Orthorhombic Mg3TaN3 from first principles

Mg3TaN3 was derived from Ca3TaN3 (Cmcm; itself a constructed crystal) by replacing Ca by Mg.

How was it computed?
Structure relaxed by r2SCAN in our DFT code. Also run on that structure: the hybrid HSE12s (VASP). Relaxed separately: PBEsol (our DFT code) and the machine-learned potential MACE-MPA-0.

Computing times, on virtual CPUs of a shared AMD EPYC server
Method | k-points | One run
r2SCAN (our DFT code) | 4×4×5 | 41 s on 1 CPU
PBEsol (our DFT code) | 4×4×5 | 22 s on 1 CPU
mBJ (VASP) | 4×4×5 | not given
HSE06 (VASP) | 2×2×3 | not given
HSE12s (VASP) | 2×2×3 | not given
MACE-MPA-0 | n/a | under 1 s on 1 CPU
One run is the wall time to compute the 14-atom cell from scratch, at fixed geometry with those k-points, plus any analysis of its bands, orbitals and charges, which differs between methods.

HSE12s is a refit of the screened hybrid HSE06, with more exact exchange of half the range.

Where are the atoms?
data_Mg3TaN3
_symmetry_space_group_name_H-M 'Cmcm'
_symmetry_Int_Tables_number 63
_cell_length_a 7.817
_cell_length_b 10.597
_cell_length_c 4.426
_cell_angle_alpha 90
_cell_angle_beta 90
_cell_angle_gamma 90
loop_
_atom_site_label
_atom_site_fract_x
_atom_site_fract_y
_atom_site_fract_z
N1 0 0.1214 0.25
N2 0.2145 0.3947 0.25
Mg1 0 0.1039 0.75
Mg2 0.2742 0.0942 0.25
Ta1 0 0.3072 0.25

Ta has 3 N at 1.92 to 1.97 Å.

What does the calculation predict?
Property | r2SCAN | PBEsol | MACE-MPA-0 | HSE12s
Band gap (eV) | 0.06 | 0.00 | n/a | 0.17
Formation energy (eV/atom) | −0.969 | −0.855 | −0.825 | n/a
Volume per atom (Å³) | 13.09 | 13.00 | 13.09 | n/a
Highest TO phonon at Γ (cm⁻¹) | n/a | 847 | 786 | n/a

The r2SCAN gap is so narrow that the bands may be crossed or inverted. Local-orbital PBEsol in the program CP2K has no result, as its relaxation didn't settle in 14 steps.

What is known of its stability?
At 0 K, PBEsol finds it unstable against strain.